Relaxed structures: P21/c MoO2(010) on P63/mmc Er(0001)

3 cells of MoO2(010) on 7 of Er(0001), with [102] along [5-4-10]; the film is strained by −1.2% and −3.3% in the plane and +2.8% along its normal. The learned potential PET-MAD placed the film on the substrate, for up to three pairs of terminations. DFT then relaxed up to 6 Å on each side of the interface, with the rest of the substrate held and the rest of the film rigid, and the same atoms of each slab alone.

The interface (35 Er, 30 Mo and 60 O atoms), relaxed in r2SCAN+rVV10:
125
Lattice="-1.7842 9.2712 0 -7.1369 -6.1808 0 0 0 40.32" pbc="T T F"
Er -7.136 -2.074 7.402
Er -3.568 -2.074 7.402
Er -5.352 1.017 7.402
Er -1.784 1.017 7.402
Er -7.136 4.107 7.402
Er -3.568 4.107 7.402
Er -1.784 7.198 7.402
Er -7.136 -4.123 10.175
Er -5.352 -1.033 10.175
Er -1.784 -1.033 10.175
Er -7.136 2.058 10.175
Er -3.568 2.058 10.175
Er -5.352 5.148 10.175
Er -1.784 5.148 10.175
Er -7.137 -2.06 13.063
Er -3.568 -2.06 13.063
Er -5.353 1.03 13.063
Er -1.784 1.03 13.063
Er -7.137 4.121 13.063
Er -3.568 4.121 13.063
Er -1.784 7.211 13.063
Er -7.183 2.088 15.652
Er -6.986 -4.054 15.795
Er -1.742 -1.012 15.778
Er -1.852 4.914 15.808
Er -3.819 2.084 15.877
Er -5.265 5.255 15.904
Er -5.473 -0.933 15.978
Er -1.771 1.277 18.311
Er -1.532 6.941 18.502
Er -7.019 3.861 18.586
Er -3.349 -1.836 18.709
Er -3.632 4.189 19.159
Er -6.699 -2.407 19.362
O -2.924 0.171 19.758
O -1.689 2.942 19.815
Er -5.385 0.918 19.942
O -7.666 2.05 19.917
O -2.462 5.779 20.135
O -4.973 -1.484 20.203
O -6.01 -4.263 20.291
Mo -4.285 -3.557 21.318
Mo -7.939 0.344 21.291
Mo -2.492 1.633 21.303
Mo -6.878 3.427 21.384
Mo -3.41 -0.735 21.496
Mo -1.749 4.265 21.5
O -6.287 1.55 22.049
O -2.884 -2.477 22.384
O -1.878 0.041 22.386
O -1.114 2.676 22.386
O -5.409 4.177 22.372
O -7.342 -1.056 22.473
O -1.89 7.301 22.745
O -6.452 -5.564 22.838
O -5.481 -3.033 22.752
O -3.646 2.08 22.838
O -4.727 -0.434 22.89
O -2.922 4.781 22.938
Mo -5.178 1.341 23.834
Mo -3.398 6.528 23.846
Mo -6.948 -3.832 23.854
Mo -6.091 -1.55 23.912
Mo -0.67 -0.488 23.901
Mo -4.273 3.606 23.928
O -6.593 0.207 24.817
O -1.218 1.237 24.843
O -4.792 5.355 24.838
O -2.216 -1.205 24.933
O -5.825 2.88 24.912
O -7.592 -2.3 24.956
O -5.784 -4.326 25.298
O -4.034 0.833 25.31
O -2.232 5.982 25.309
O -4.801 -1.858 25.405
O -8.366 2.265 25.411
O -3.037 3.289 25.428
Mo -4.263 -3.604 26.331
Mo -7.832 0.516 26.331
Mo -2.479 1.546 26.331
Mo -3.413 -0.715 26.396
Mo -6.982 3.406 26.396
Mo -1.629 4.436 26.396
O -2.89 -2.454 27.359
O -7.246 -1.01 27.445
O -1.893 0.02 27.445
O -6.458 1.666 27.359
O -1.105 2.696 27.359
O -5.462 4.141 27.445
O -5.448 -3.086 27.816
O -3.663 2.064 27.816
O -1.879 7.215 27.816
O -6.446 -5.549 27.93
O -4.662 -0.399 27.93
O -2.878 4.752 27.93
Mo -6.978 -3.809 28.808
Mo -5.194 1.342 28.808
Mo -3.41 6.492 28.808
Mo -6.082 -1.536 28.869
Mo -0.729 -0.506 28.869
Mo -4.297 3.615 28.869
O -6.596 0.196 29.895
O -1.243 1.226 29.895
O -4.811 5.347 29.895
O -7.594 -2.267 29.954
O -2.241 -1.237 29.954
O -5.81 2.884 29.954
O -5.858 -4.295 30.419
O -4.074 0.856 30.419
O -2.29 6.006 30.419
O -4.894 -1.818 30.491
O -8.462 2.303 30.491
O -3.109 3.333 30.491
Mo -4.236 -3.532 31.266
Mo -3.375 -0.762 31.341
Mo -7.804 0.588 31.266
Mo -2.452 1.618 31.266
Mo -6.944 3.359 31.341
Mo -1.591 4.389 31.341
O -3.34 -2.325 32.457
O -6.909 1.796 32.457
O -1.556 2.826 32.457
O -8.149 -0.613 32.71
O -2.796 0.417 32.71
O -6.365 4.538 32.71

The strained slab of P21/c MoO2(010) alone (30 Mo and 60 O atoms), relaxed in r2SCAN+rVV10:
90
Lattice="-1.7842 9.2712 0 -7.1369 -6.1808 0 0 0 25.92" pbc="T T F"
O -4.196 -2.012 6.779
O -3.314 0.516 6.771
O -7.765 2.109 6.779
O -2.412 3.139 6.779
O -6.883 4.637 6.771
O -1.53 5.667 6.771
Mo -4.24 -3.468 8.042
Mo -7.808 0.652 8.043
Mo -2.456 1.682 8.042
Mo -3.438 -0.849 8.111
Mo -7.006 3.271 8.112
Mo -1.654 4.301 8.111
O -6.182 1.585 8.706
O -0.83 2.615 8.706
O -4.398 6.736 8.706
O -7.105 -1.074 8.756
O -1.752 -0.044 8.757
O -5.321 4.076 8.757
O -5.35 -3.081 9.45
O -3.566 2.07 9.45
O -1.782 7.22 9.45
O -4.621 -0.441 9.508
O -8.189 3.68 9.508
O -2.836 4.71 9.508
Mo -6.951 -3.79 10.461
Mo -6.09 -1.531 10.508
Mo -0.737 -0.501 10.508
Mo -5.167 1.361 10.461
Mo -4.306 3.619 10.508
Mo -3.383 6.512 10.461
O -6.638 0.223 11.361
O -1.285 1.253 11.361
O -4.854 5.374 11.361
O -7.654 -2.237 11.469
O -2.302 -1.208 11.469
O -5.87 2.913 11.469
O -5.851 -4.311 11.923
O -4.067 0.839 11.923
O -2.283 5.99 11.923
O -4.851 -1.852 11.995
O -8.419 2.269 11.995
O -3.067 3.299 11.994
Mo -4.295 -3.599 12.926
Mo -7.864 0.522 12.926
Mo -2.511 1.552 12.926
Mo -3.445 -0.709 12.991
Mo -7.013 3.411 12.991
Mo -1.661 4.442 12.991
O -2.922 -2.448 13.954
O -7.278 -1.004 14.04
O -1.925 0.026 14.04
O -6.49 1.672 13.954
O -1.137 2.702 13.954
O -5.493 4.146 14.04
O -5.479 -3.08 14.411
O -3.695 2.07 14.411
O -1.911 7.221 14.411
O -6.478 -5.543 14.525
O -4.694 -0.393 14.525
O -2.91 4.758 14.525
Mo -7.01 -3.803 15.403
Mo -5.226 1.348 15.403
Mo -3.442 6.498 15.403
Mo -6.113 -1.53 15.464
Mo -0.761 -0.5 15.464
Mo -4.329 3.621 15.464
O -7.626 -2.261 16.549
O -2.273 -1.231 16.549
O -6.627 0.202 16.49
O -1.275 1.232 16.49
O -5.841 2.89 16.549
O -4.843 5.353 16.49
O -5.89 -4.289 17.014
O -4.106 0.862 17.014
O -2.322 6.012 17.014
O -4.925 -1.812 17.086
O -8.494 2.309 17.086
O -3.141 3.339 17.086
Mo -4.268 -3.527 17.861
Mo -3.407 -0.756 17.936
Mo -7.836 0.594 17.861
Mo -2.484 1.624 17.861
Mo -6.976 3.365 17.936
Mo -1.623 4.395 17.936
O -3.372 -2.319 19.052
O -6.941 1.801 19.052
O -1.588 2.832 19.052
O -8.181 -0.607 19.305
O -2.828 0.423 19.305
O -6.396 4.543 19.305
